Relaxed surfaces of Cu2Au5Al (Pbam)

Miller indices refer to the conventional cell with roughly a = 5.6 Å, b = 11.1 Å, c = 4.2 Å. A slab's termination, or an adsorbate's site, needn't be the most stable one. Unless it was free, the lattice is the bulk crystal's, which may come from another functional.

A (201) slab (10 Al, 50 Au and 20 Cu atoms), relaxed in r2SCAN:
80
Lattice="9.9228 0 0 0 10.9709 0 0 0 23.9748" pbc="T T F"
Au 6.156 2.577 7.084
Au 1.194 2.909 7.084
Au 8.735 1.239 7.211
Au 3.774 4.246 7.211
Cu 3.741 1.445 7.295
Cu 8.702 4.04 7.295
Au 1.421 0.058 7.41
Au 6.382 5.428 7.41
Al 1.46 5.512 7.396
Au 8.987 6.709 7.419
Au 4.026 9.748 7.419
Al 6.422 10.944 7.396
Au 1.511 8.08 7.511
Au 6.473 8.377 7.511
Cu 3.991 6.934 7.696
Cu 8.953 9.523 7.696
Cu 0.283 1.474 9.449
Cu 5.244 4.011 9.449
Au 5.315 1.169 9.52
Au 2.758 2.619 9.465
Au 7.72 2.866 9.465
Au 0.353 4.316 9.52
Al 7.946 5.516 9.539
Al 2.985 10.941 9.539
Au 2.943 5.501 9.783
Au 7.904 10.955 9.783
Au 5.571 6.715 9.903
Cu 0.65 6.978 9.942
Au 8.082 8.072 9.888
Au 3.12 8.384 9.888
Cu 5.611 9.479 9.942
Au 0.61 9.741 9.903
Au 1.883 1.133 11.674
Au 9.32 2.612 11.74
Au 4.358 2.873 11.74
Au 6.845 4.352 11.674
Cu 6.824 1.523 11.793
Cu 1.863 3.962 11.793
Au 4.5 0 11.987
Al 9.461 0 11.987
Al 4.5 5.485 11.987
Au 9.461 5.485 11.987
Cu 7.137 7.009 12.182
Au 4.641 8.098 12.235
Au 9.603 8.359 12.235
Cu 2.176 9.448 12.182
Au 2.155 6.619 12.3
Au 7.116 9.838 12.3
Cu 3.388 1.492 14.033
Cu 8.35 3.993 14.033
Au 8.39 1.23 14.071
Au 5.879 2.587 14.086
Au 0.918 2.899 14.086
Au 3.428 4.256 14.071
Au 1.095 0.016 14.192
Au 6.057 5.47 14.192
Al 6.015 0.03 14.436
Al 1.053 5.455 14.436
Au 8.646 6.655 14.455
Cu 3.755 6.96 14.526
Au 1.28 8.105 14.51
Au 6.241 8.352 14.51
Cu 8.717 9.497 14.526
Au 3.685 9.802 14.455
Cu 0.047 1.448 16.279
Cu 5.008 4.037 16.279
Au 2.527 2.594 16.464
Au 7.488 2.891 16.464
Al 2.578 0.026 16.579
Au 4.973 1.223 16.556
Au 0.012 4.262 16.556
Au 2.617 5.543 16.565
Al 7.539 5.459 16.579
Au 7.579 10.913 16.565
Cu 0.297 6.931 16.68
Cu 5.259 9.526 16.68
Au 5.226 6.724 16.764
Au 0.264 9.732 16.764
Au 7.805 8.062 16.891
Au 2.844 8.394 16.891

A (041) slab (10 Al, 50 Au and 20 Cu atoms), relaxed in r2SCAN:
80
Lattice="5.5484 0 0 0 19.7755 0 0 0 23.6162" pbc="T T F"
Au 3.902 0.703 7.098
Au 4.421 10.59 7.098
Au 2.503 3.19 7.23
Au 5.265 3.263 7.236
Au 2.791 8.199 7.176
Al 0.069 8.285 7.233
Au 0.272 13.078 7.23
Au 3.058 13.15 7.236
Au 5.532 18.087 7.176
Al 2.705 18.173 7.233
Au 1.083 5.895 7.309
Au 1.691 15.783 7.309
Cu 1.101 0.817 7.388
Cu 3.873 5.607 7.382
Cu 1.673 10.705 7.388
Cu 4.449 15.494 7.382
Cu 3.862 2.3 9.424
Al 5.435 4.752 9.369
Au 4.43 7.187 9.435
Cu 4.461 12.187 9.424
Al 2.888 14.639 9.369
Au 3.893 17.075 9.435
Au 0.338 9.645 9.468
Au 2.437 19.532 9.468
Cu 1.731 7.397 9.551
Au 3.105 9.838 9.643
Cu 1.043 17.285 9.551
Au 5.217 19.725 9.643
Au 1.111 2.424 9.688
Au 2.64 4.879 9.684
Au 1.663 12.312 9.688
Au 0.134 14.767 9.684
Au 0.531 6.12 11.532
Au 2.244 16.007 11.532
Au 4.459 3.728 11.613
Au 3.864 13.616 11.613
Cu 4.478 8.769 11.67
Cu 3.844 18.657 11.67
Al 0 1.332 11.808
Au 2.774 1.332 11.808
Au 0 11.22 11.808
Al 2.774 11.22 11.808
Cu 1.704 3.783 11.946
Cu 1.07 13.67 11.946
Au 1.685 8.824 12.003
Au 1.089 18.712 12.003
Au 3.305 6.432 12.084
Au 5.018 16.32 12.084
Au 4.437 0.24 13.928
Au 5.414 7.673 13.932
Au 3.885 10.127 13.928
Au 2.908 17.561 13.932
Au 0.331 2.714 13.973
Au 2.443 12.602 13.973
Au 3.112 2.907 14.148
Cu 4.505 5.155 14.065
Au 5.211 12.795 14.148
Cu 3.817 15.042 14.065
Cu 1.687 0.365 14.192
Au 1.655 5.365 14.181
Al 2.661 7.8 14.248
Cu 1.088 10.252 14.192
Au 1.119 15.253 14.181
Al 0.113 17.688 14.248
Cu 4.448 1.847 16.228
Cu 1.099 6.945 16.234
Cu 3.875 11.735 16.228
Cu 1.675 16.833 16.234
Au 3.857 6.657 16.307
Au 4.465 16.545 16.307
Al 2.843 4.267 16.383
Au 0.017 4.353 16.44
Au 2.491 9.289 16.38
Au 5.277 9.362 16.387
Au 2.757 14.24 16.44
Al 5.48 14.154 16.383
Au 0.283 19.177 16.38
Au 3.046 19.25 16.387
Au 1.647 1.961 16.518
Au 1.127 11.849 16.518

A (031) slab (8 Al, 40 Au and 16 Cu atoms), relaxed in r2SCAN with the first 25 atoms held:
64
Lattice="5.5484 0 0 0 16.5117 0 0 0 24.8718" pbc="T T F"
Au 2.44 10.544 10.408
Au 5.214 10.754 10.644
Au 3.914 8.093 10.747
Cu 1.099 8.255 10.929
Au 0 5.752 11.21
Al 2.774 5.752 11.21
Cu 4.449 3.25 11.49
Au 1.635 3.411 11.672
Au 0.335 0.751 11.775
Au 3.109 0.961 12.011
Au 4.409 14.812 12.114
Cu 1.675 14.974 12.296
Al 0 12.471 12.576
Au 2.774 12.471 12.576
Cu 3.873 9.968 12.856
Au 1.14 10.13 13.038
Au 2.44 7.47 13.141
Au 5.214 7.68 13.377
Au 3.914 5.019 13.48
Cu 1.099 5.181 13.662
Au 0 2.678 13.943
Al 2.774 2.678 13.943
Cu 4.449 0.176 14.223
Au 1.635 0.337 14.405
Au 0.335 14.189 14.508
Au 2.784 1.827 7.253
Al 0.047 1.85 7.303
Au 1.16 16.063 7.467
Cu 4.022 16.001 7.624
Au 2.55 13.547 7.753
Au 5.297 13.628 7.802
Au 3.949 11.116 7.981
Cu 1.133 11.289 8.222
Au 0.056 8.823 8.411
Al 2.773 8.861 8.42
Au 0.324 3.956 8.815
Cu 4.457 6.364 8.843
Au 1.694 6.563 8.854
Au 3.098 4.091 9.153
Au 4.382 1.462 9.519
Cu 1.604 1.65 9.609
Al 5.502 15.534 9.769
Au 2.691 15.573 9.909
Cu 3.889 13.054 10.109
Au 1.115 13.205 10.332
Au 3.099 14.411 14.664
Au 4.424 11.737 14.827
Cu 1.653 11.885 15.036
Au 2.823 9.333 15.196
Al 0.076 9.409 15.293
Cu 3.859 6.835 15.666
Au 2.48 4.451 15.944
Au 1.102 7.005 15.941
Au 5.274 4.563 16.084
Au 3.877 1.942 16.281
Cu 1.164 2.134 16.276
Al 2.846 16.116 16.688
Au 5.527 16.186 16.73
Cu 4.403 13.747 16.894
Au 1.631 13.914 17.164
Au 0.232 11.454 17.349
Au 4.451 8.845 17.417
Cu 1.557 9.173 17.415
Au 2.999 11.462 17.388

A (010) slab (2 Al, 10 Au and 4 Cu atoms), relaxed in r2SCAN:
16
Lattice="4.1133 0 0 0 5.5484 0 0 0 24.8749" pbc="T T F"
Au 2.057 3.294 7.408
Cu 0 4.476 8.315
Au 0 1.632 8.407
Au 2.057 5.538 9.543
Al 2.057 2.634 9.794
Au 0 3.882 10.948
Cu 0 1.08 11.093
Au 2.057 2.435 12.364
Au 2.057 5.209 12.511
Cu 0 3.854 13.782
Au 0 1.107 13.926
Al 2.057 5.408 15.081
Au 2.057 2.764 15.332
Au 0 4.406 16.468
Cu 0 1.702 16.56
Au 2.057 0.52 17.467
